Relaxed structures from a DFT study of H2 adsorbed on Ir(111) precovered with 13.6 F per nm²

They can include metastable forms and reference structures, such as a clean host or a free molecule. Learned potentials proposed many of the starting structures, and made any amorphous part.

A slab (F14H2Ir96), relaxed in rev-vdW-DF2 with the first 64 atoms held:
112
Lattice="10.9144 0 0 -5.4572 9.4522 0 0 0 30" pbc="T T F"
Ir 1.364 0.788 6
Ir 4.093 0.788 6
Ir 6.822 0.788 6
Ir 9.55 0.788 6
Ir 0 3.151 6
Ir 2.729 3.151 6
Ir 5.457 3.151 6
Ir 8.186 3.151 6
Ir -1.364 5.514 6
Ir 1.364 5.514 6
Ir 4.093 5.514 6
Ir 6.822 5.514 6
Ir -2.729 7.877 6
Ir 0 7.877 6
Ir 2.729 7.877 6
Ir 5.457 7.877 6
Ir 0 0 8.228
Ir 2.729 0 8.228
Ir 5.457 0 8.228
Ir 8.186 0 8.228
Ir -1.364 2.363 8.228
Ir 1.364 2.363 8.228
Ir 4.093 2.363 8.228
Ir 6.822 2.363 8.228
Ir -2.729 4.726 8.228
Ir 0 4.726 8.228
Ir 2.729 4.726 8.228
Ir 5.457 4.726 8.228
Ir -4.093 7.089 8.228
Ir -1.364 7.089 8.228
Ir 1.364 7.089 8.228
Ir 4.093 7.089 8.228
Ir 0 1.575 10.456
Ir 2.729 1.575 10.456
Ir 5.457 1.575 10.456
Ir 8.186 1.575 10.456
Ir -1.364 3.938 10.456
Ir 1.364 3.938 10.456
Ir 4.093 3.938 10.456
Ir 6.822 3.938 10.456
Ir -2.729 6.301 10.456
Ir 0 6.301 10.456
Ir 2.729 6.301 10.456
Ir 5.457 6.301 10.456
Ir -4.093 8.665 10.456
Ir -1.364 8.665 10.456
Ir 1.364 8.665 10.456
Ir 4.093 8.665 10.456
Ir 1.364 0.788 12.684
Ir 4.093 0.788 12.684
Ir 6.822 0.788 12.684
Ir 9.55 0.788 12.684
Ir 0 3.151 12.684
Ir 2.729 3.151 12.684
Ir 5.457 3.151 12.684
Ir 8.186 3.151 12.684
Ir -1.364 5.514 12.684
Ir 1.364 5.514 12.684
Ir 4.093 5.514 12.684
Ir 6.822 5.514 12.684
Ir -2.729 7.877 12.684
Ir 0 7.877 12.684
Ir 2.729 7.877 12.684
Ir 5.457 7.877 12.684
Ir 0.007 0 14.946
Ir 5.461 0.005 14.929
Ir 8.207 0.002 14.921
Ir 6.827 2.348 14.942
Ir -1.353 2.358 14.946
Ir 1.37 2.359 14.949
Ir 4.098 2.362 14.948
Ir 0.005 4.72 14.941
Ir 2.737 4.722 14.948
Ir 5.462 4.721 14.941
Ir 8.191 4.705 14.913
Ir -1.336 7.098 14.911
Ir 1.38 7.075 14.923
Ir 4.087 7.088 14.943
Ir 6.813 7.094 14.912
Ir -2.724 9.45 14.942
Ir -2.72 6.299 17.031
Ir 0.006 1.57 17.098
Ir 2.736 1.566 17.095
Ir 5.468 1.562 17.092
Ir 8.191 1.567 17.091
Ir 1.367 3.937 17.095
Ir 4.104 3.937 17.094
Ir 6.839 3.946 17.092
Ir -1.37 3.952 17.09
Ir -0.012 6.302 17.085
Ir 2.729 6.305 17.092
Ir 5.484 6.298 17.087
Ir -4.075 8.639 17.09
Ir -1.359 8.643 17.091
Ir 4.095 8.658 17.089
Ir 1.358 8.659 17.15
H 1.083 8.321 18.84
H 1.678 8.985 18.835
F 8.185 1.542 18.996
F 0.008 1.566 18.987
F 2.74 1.562 18.985
F 5.47 1.553 18.992
F 1.369 3.938 18.985
F 4.109 3.937 18.983
F -1.38 3.974 18.988
F 6.859 3.971 18.989
F -0.017 6.318 19
F 2.724 6.309 18.992
F 5.511 6.298 18.986
F -4.061 8.613 18.988
F -1.359 8.62 19.001
F 4.086 8.658 18.991

A slab (F14H2Ir96), relaxed in rev-vdW-DF2 with the first 64 atoms held:
112
Lattice="10.9144 0 0 -5.4572 9.4522 0 0 0 30" pbc="T T F"
Ir 1.364 0.788 6
Ir 4.093 0.788 6
Ir 6.822 0.788 6
Ir 9.55 0.788 6
Ir 0 3.151 6
Ir 2.729 3.151 6
Ir 5.457 3.151 6
Ir 8.186 3.151 6
Ir -1.364 5.514 6
Ir 1.364 5.514 6
Ir 4.093 5.514 6
Ir 6.822 5.514 6
Ir -2.729 7.877 6
Ir 0 7.877 6
Ir 2.729 7.877 6
Ir 5.457 7.877 6
Ir 0 0 8.228
Ir 2.729 0 8.228
Ir 5.457 0 8.228
Ir 8.186 0 8.228
Ir -1.364 2.363 8.228
Ir 1.364 2.363 8.228
Ir 4.093 2.363 8.228
Ir 6.822 2.363 8.228
Ir -2.729 4.726 8.228
Ir 0 4.726 8.228
Ir 2.729 4.726 8.228
Ir 5.457 4.726 8.228
Ir -4.093 7.089 8.228
Ir -1.364 7.089 8.228
Ir 1.364 7.089 8.228
Ir 4.093 7.089 8.228
Ir 0 1.575 10.456
Ir 2.729 1.575 10.456
Ir 5.457 1.575 10.456
Ir 8.186 1.575 10.456
Ir -1.364 3.938 10.456
Ir 1.364 3.938 10.456
Ir 4.093 3.938 10.456
Ir 6.822 3.938 10.456
Ir -2.729 6.301 10.456
Ir 0 6.301 10.456
Ir 2.729 6.301 10.456
Ir 5.457 6.301 10.456
Ir -4.093 8.665 10.456
Ir -1.364 8.665 10.456
Ir 1.364 8.665 10.456
Ir 4.093 8.665 10.456
Ir 1.364 0.788 12.684
Ir 4.093 0.788 12.684
Ir 6.822 0.788 12.684
Ir 9.55 0.788 12.684
Ir 0 3.151 12.684
Ir 2.729 3.151 12.684
Ir 5.457 3.151 12.684
Ir 8.186 3.151 12.684
Ir -1.364 5.514 12.684
Ir 1.364 5.514 12.684
Ir 4.093 5.514 12.684
Ir 6.822 5.514 12.684
Ir -2.729 7.877 12.684
Ir 0 7.877 12.684
Ir 2.729 7.877 12.684
Ir 5.457 7.877 12.684
Ir 0.023 0 14.921
Ir 5.449 0.003 14.915
Ir 8.202 0.006 14.897
Ir -1.353 2.356 14.942
Ir 1.374 2.36 14.95
Ir 4.097 2.363 14.948
Ir 6.828 2.361 14.942
Ir -2.722 4.721 14.947
Ir 0.004 4.717 14.945
Ir 2.737 4.715 14.946
Ir 5.466 4.719 14.948
Ir -4.092 7.089 14.944
Ir -1.359 7.082 14.941
Ir 1.375 7.067 14.909
Ir 4.104 7.071 14.916
Ir -2.724 9.445 14.946
Ir 1.383 8.66 17.027
Ir 8.188 1.546 17.093
Ir 0.003 1.563 17.091
Ir 2.74 1.566 17.097
Ir 5.478 1.55 17.092
Ir -1.357 3.928 17.092
Ir 1.373 3.936 17.098
Ir 4.1 3.935 17.098
Ir 6.829 3.929 17.094
Ir -2.721 6.301 17.091
Ir 0.021 6.312 17.092
Ir 2.727 6.319 17.086
Ir 5.455 6.306 17.087
Ir -4.094 8.659 17.09
Ir -1.333 8.658 17.09
Ir 4.066 8.665 17.153
H 3.89 8.257 18.835
H 4.337 9.036 18.832
F -0.004 1.536 18.998
F 5.492 1.527 18.99
F 8.175 1.482 19.004
F 2.744 1.561 18.987
F -1.354 3.925 18.983
F 1.376 3.937 18.988
F 4.104 3.936 18.988
F 6.833 3.926 18.984
F -2.717 6.299 18.982
F 0.041 6.336 18.99
F 5.447 6.313 18.989
F 2.734 6.385 19.005
F -4.103 8.66 18.991
F -1.304 8.656 18.987

A slab (F14H2Ir96), relaxed in rev-vdW-DF2 with the first 64 atoms held:
112
Lattice="10.9144 0 0 -5.4572 9.4522 0 0 0 30" pbc="T T F"
Ir 1.364 0.788 6
Ir 4.093 0.788 6
Ir 6.822 0.788 6
Ir 9.55 0.788 6
Ir 0 3.151 6
Ir 2.729 3.151 6
Ir 5.457 3.151 6
Ir 8.186 3.151 6
Ir -1.364 5.514 6
Ir 1.364 5.514 6
Ir 4.093 5.514 6
Ir 6.822 5.514 6
Ir -2.729 7.877 6
Ir 0 7.877 6
Ir 2.729 7.877 6
Ir 5.457 7.877 6
Ir 0 0 8.228
Ir 2.729 0 8.228
Ir 5.457 0 8.228
Ir 8.186 0 8.228
Ir -1.364 2.363 8.228
Ir 1.364 2.363 8.228
Ir 4.093 2.363 8.228
Ir 6.822 2.363 8.228
Ir -2.729 4.726 8.228
Ir 0 4.726 8.228
Ir 2.729 4.726 8.228
Ir 5.457 4.726 8.228
Ir -4.093 7.089 8.228
Ir -1.364 7.089 8.228
Ir 1.364 7.089 8.228
Ir 4.093 7.089 8.228
Ir 0 1.575 10.456
Ir 2.729 1.575 10.456
Ir 5.457 1.575 10.456
Ir 8.186 1.575 10.456
Ir -1.364 3.938 10.456
Ir 1.364 3.938 10.456
Ir 4.093 3.938 10.456
Ir 6.822 3.938 10.456
Ir -2.729 6.301 10.456
Ir 0 6.301 10.456
Ir 2.729 6.301 10.456
Ir 5.457 6.301 10.456
Ir -4.093 8.665 10.456
Ir -1.364 8.665 10.456
Ir 1.364 8.665 10.456
Ir 4.093 8.665 10.456
Ir 1.364 0.788 12.684
Ir 4.093 0.788 12.684
Ir 6.822 0.788 12.684
Ir 9.55 0.788 12.684
Ir 0 3.151 12.684
Ir 2.729 3.151 12.684
Ir 5.457 3.151 12.684
Ir 8.186 3.151 12.684
Ir -1.364 5.514 12.684
Ir 1.364 5.514 12.684
Ir 4.093 5.514 12.684
Ir 6.822 5.514 12.684
Ir -2.729 7.877 12.684
Ir 0 7.877 12.684
Ir 2.729 7.877 12.684
Ir 5.457 7.877 12.684
Ir 5.45 0.005 14.915
Ir 8.21 0.001 14.909
Ir -1.355 2.364 14.945
Ir 4.1 2.363 14.947
Ir 6.829 2.361 14.942
Ir -2.722 4.723 14.946
Ir 0.011 4.72 14.942
Ir 2.739 4.711 14.927
Ir 5.457 4.725 14.944
Ir -4.083 7.085 14.947
Ir -1.36 7.084 14.941
Ir 1.367 7.075 14.895
Ir 4.115 7.091 14.911
Ir -2.727 9.448 14.948
Ir -5.444 9.451 14.947
Ir 1.371 2.357 14.95
Ir 1.379 8.647 17.028
Ir 5.478 1.549 17.09
Ir 0.005 1.567 17.098
Ir 2.742 1.569 17.097
Ir 8.187 1.551 17.092
Ir -1.353 3.936 17.093
Ir 1.376 3.94 17.093
Ir 4.096 3.942 17.092
Ir 6.825 3.932 17.091
Ir -2.718 6.298 17.093
Ir 0.024 6.313 17.091
Ir 5.452 6.301 17.085
Ir -4.087 8.659 17.098
Ir -1.333 8.657 17.092
Ir 4.075 8.654 17.085
Ir 2.713 6.316 17.156
H 2.383 6.038 18.84
H 3.122 6.547 18.831
F 5.495 1.524 18.987
F 8.176 1.521 18.989
F 0.006 1.563 18.988
F 2.749 1.567 18.987
F -1.349 3.936 18.983
F 4.092 3.945 18.992
F 6.828 3.929 18.982
F 1.392 3.955 18.998
F -2.714 6.297 18.983
F 5.436 6.304 18.989
F 0.078 6.357 19.005
F 4.026 8.619 19.002
F -4.086 8.655 18.988
F -1.306 8.657 18.99

A slab (F14H2Ir96), relaxed in rev-vdW-DF2 with the first 64 atoms held:
112
Lattice="10.9144 0 0 -5.4572 9.4522 0 0 0 27.5" pbc="T T F"
Ir 1.364 0.788 6
Ir 4.093 0.788 6
Ir 6.822 0.788 6
Ir 9.55 0.788 6
Ir 0 3.151 6
Ir 2.729 3.151 6
Ir 5.457 3.151 6
Ir 8.186 3.151 6
Ir -1.364 5.514 6
Ir 1.364 5.514 6
Ir 4.093 5.514 6
Ir 6.822 5.514 6
Ir -2.729 7.877 6
Ir 0 7.877 6
Ir 2.729 7.877 6
Ir 5.457 7.877 6
Ir 0 0 8.228
Ir 2.729 0 8.228
Ir 5.457 0 8.228
Ir 8.186 0 8.228
Ir -1.364 2.363 8.228
Ir 1.364 2.363 8.228
Ir 4.093 2.363 8.228
Ir 6.822 2.363 8.228
Ir -2.729 4.726 8.228
Ir 0 4.726 8.228
Ir 2.729 4.726 8.228
Ir 5.457 4.726 8.228
Ir -4.093 7.089 8.228
Ir -1.364 7.089 8.228
Ir 1.364 7.089 8.228
Ir 4.093 7.089 8.228
Ir 0 1.575 10.456
Ir 2.729 1.575 10.456
Ir 5.457 1.575 10.456
Ir 8.186 1.575 10.456
Ir -1.364 3.938 10.456
Ir 1.364 3.938 10.456
Ir 4.093 3.938 10.456
Ir 6.822 3.938 10.456
Ir -2.729 6.301 10.456
Ir 0 6.301 10.456
Ir 2.729 6.301 10.456
Ir 5.457 6.301 10.456
Ir -4.093 8.665 10.456
Ir -1.364 8.665 10.456
Ir 1.364 8.665 10.456
Ir 4.093 8.665 10.456
Ir 1.364 0.788 12.684
Ir 4.093 0.788 12.684
Ir 6.822 0.788 12.684
Ir 9.55 0.788 12.684
Ir 0 3.151 12.684
Ir 2.729 3.151 12.684
Ir 5.457 3.151 12.684
Ir 8.186 3.151 12.684
Ir -1.364 5.514 12.684
Ir 1.364 5.514 12.684
Ir 4.093 5.514 12.684
Ir 6.822 5.514 12.684
Ir -2.729 7.877 12.684
Ir 0 7.877 12.684
Ir 2.729 7.877 12.684
Ir 5.457 7.877 12.684
Ir 0.026 0.007 14.914
Ir 5.442 0.006 14.911
Ir 8.192 0.012 14.88
Ir -1.355 2.364 14.943
Ir 6.825 2.366 14.942
Ir -2.724 4.722 14.949
Ir 0.003 4.718 14.948
Ir 2.735 4.716 14.949
Ir 5.465 4.718 14.949
Ir -4.088 7.087 14.944
Ir -1.359 7.085 14.944
Ir 1.367 7.066 14.912
Ir 4.1 7.068 14.912
Ir -2.724 9.447 14.949
Ir 1.373 2.363 14.952
Ir 4.096 2.365 14.952
Ir 1.402 8.659 17.031
Ir 4.068 8.661 17.037
Ir 5.482 1.547 17.093
Ir 8.195 1.533 17.095
Ir -0.006 1.551 17.1
Ir 2.738 1.565 17.1
Ir -1.359 3.928 17.096
Ir 1.372 3.937 17.1
Ir 4.1 3.937 17.102
Ir 6.828 3.928 17.097
Ir -2.723 6.302 17.094
Ir 0.021 6.314 17.096
Ir 2.734 6.331 17.097
Ir 5.446 6.317 17.091
Ir -4.11 8.661 17.094
Ir -1.332 8.66 17.092
F -0.012 1.529 18.996
F 5.496 1.524 18.99
F 8.191 1.462 19.002
F 2.743 1.559 18.989
F -1.357 3.924 18.985
F 1.375 3.935 18.989
F 4.104 3.935 18.99
F 6.832 3.924 18.986
F -2.72 6.301 18.983
F 0.04 6.335 18.992
F 5.439 6.331 18.989
F 2.736 6.388 19.004
F -4.123 8.658 18.989
F -1.309 8.657 18.988
H 3.939 8.283 20.59
H 3.992 9.035 20.595

A slab (F14H2Ir96), relaxed in rev-vdW-DF2 with the first 64 atoms held:
112
Lattice="10.9144 0 0 -5.4572 9.4522 0 0 0 27.5" pbc="T T F"
Ir 1.364 0.788 6
Ir 4.093 0.788 6
Ir 6.822 0.788 6
Ir 9.55 0.788 6
Ir 0 3.151 6
Ir 2.729 3.151 6
Ir 5.457 3.151 6
Ir 8.186 3.151 6
Ir -1.364 5.514 6
Ir 1.364 5.514 6
Ir 4.093 5.514 6
Ir 6.822 5.514 6
Ir -2.729 7.877 6
Ir 0 7.877 6
Ir 2.729 7.877 6
Ir 5.457 7.877 6
Ir 0 0 8.228
Ir 2.729 0 8.228
Ir 5.457 0 8.228
Ir 8.186 0 8.228
Ir -1.364 2.363 8.228
Ir 1.364 2.363 8.228
Ir 4.093 2.363 8.228
Ir 6.822 2.363 8.228
Ir -2.729 4.726 8.228
Ir 0 4.726 8.228
Ir 2.729 4.726 8.228
Ir 5.457 4.726 8.228
Ir -4.093 7.089 8.228
Ir -1.364 7.089 8.228
Ir 1.364 7.089 8.228
Ir 4.093 7.089 8.228
Ir 0 1.575 10.456
Ir 2.729 1.575 10.456
Ir 5.457 1.575 10.456
Ir 8.186 1.575 10.456
Ir -1.364 3.938 10.456
Ir 1.364 3.938 10.456
Ir 4.093 3.938 10.456
Ir 6.822 3.938 10.456
Ir -2.729 6.301 10.456
Ir 0 6.301 10.456
Ir 2.729 6.301 10.456
Ir 5.457 6.301 10.456
Ir -4.093 8.665 10.456
Ir -1.364 8.665 10.456
Ir 1.364 8.665 10.456
Ir 4.093 8.665 10.456
Ir 1.364 0.788 12.684
Ir 4.093 0.788 12.684
Ir 6.822 0.788 12.684
Ir 9.55 0.788 12.684
Ir 0 3.151 12.684
Ir 2.729 3.151 12.684
Ir 5.457 3.151 12.684
Ir 8.186 3.151 12.684
Ir -1.364 5.514 12.684
Ir 1.364 5.514 12.684
Ir 4.093 5.514 12.684
Ir 6.822 5.514 12.684
Ir -2.729 7.877 12.684
Ir 0 7.877 12.684
Ir 2.729 7.877 12.684
Ir 5.457 7.877 12.684
Ir 0.005 0.012 14.879
Ir 2.755 0.007 14.912
Ir 8.17 0.006 14.912
Ir -1.361 2.365 14.943
Ir 1.373 2.364 14.943
Ir -2.721 4.717 14.949
Ir 0.004 4.722 14.95
Ir 2.731 4.718 14.948
Ir 5.463 4.715 14.949
Ir -1.359 7.086 14.944
Ir 1.369 7.084 14.945
Ir 4.095 7.067 14.912
Ir 6.828 7.067 14.91
Ir 0.005 9.447 14.949
Ir 4.101 2.363 14.952
Ir 6.825 2.365 14.952
Ir -4.118 8.66 17.03
Ir 4.13 8.658 17.035
Ir 0.009 1.531 17.095
Ir 2.723 1.55 17.099
Ir 8.21 1.546 17.094
Ir 5.467 1.565 17.1
Ir -1.357 3.927 17.098
Ir 1.37 3.927 17.096
Ir 4.101 3.936 17.1
Ir 6.829 3.937 17.102
Ir -2.739 6.317 17.091
Ir 0.005 6.302 17.094
Ir 2.75 6.314 17.096
Ir 5.463 6.331 17.097
Ir -1.382 8.66 17.092
Ir 1.396 8.659 17.093
F 0.015 1.452 19.003
F 2.713 1.525 18.995
F 8.22 1.533 18.991
F 5.469 1.562 18.989
F -1.354 3.926 18.987
F 1.37 3.925 18.986
F 4.102 3.938 18.989
F 6.832 3.939 18.99
F -2.75 6.34 18.988
F 0.005 6.304 18.983
F 2.762 6.33 18.993
F 5.471 6.395 19.003
F -1.403 8.662 18.988
F 1.411 8.659 18.99
H 3.759 8.517 20.608
H 4.453 8.806 20.661
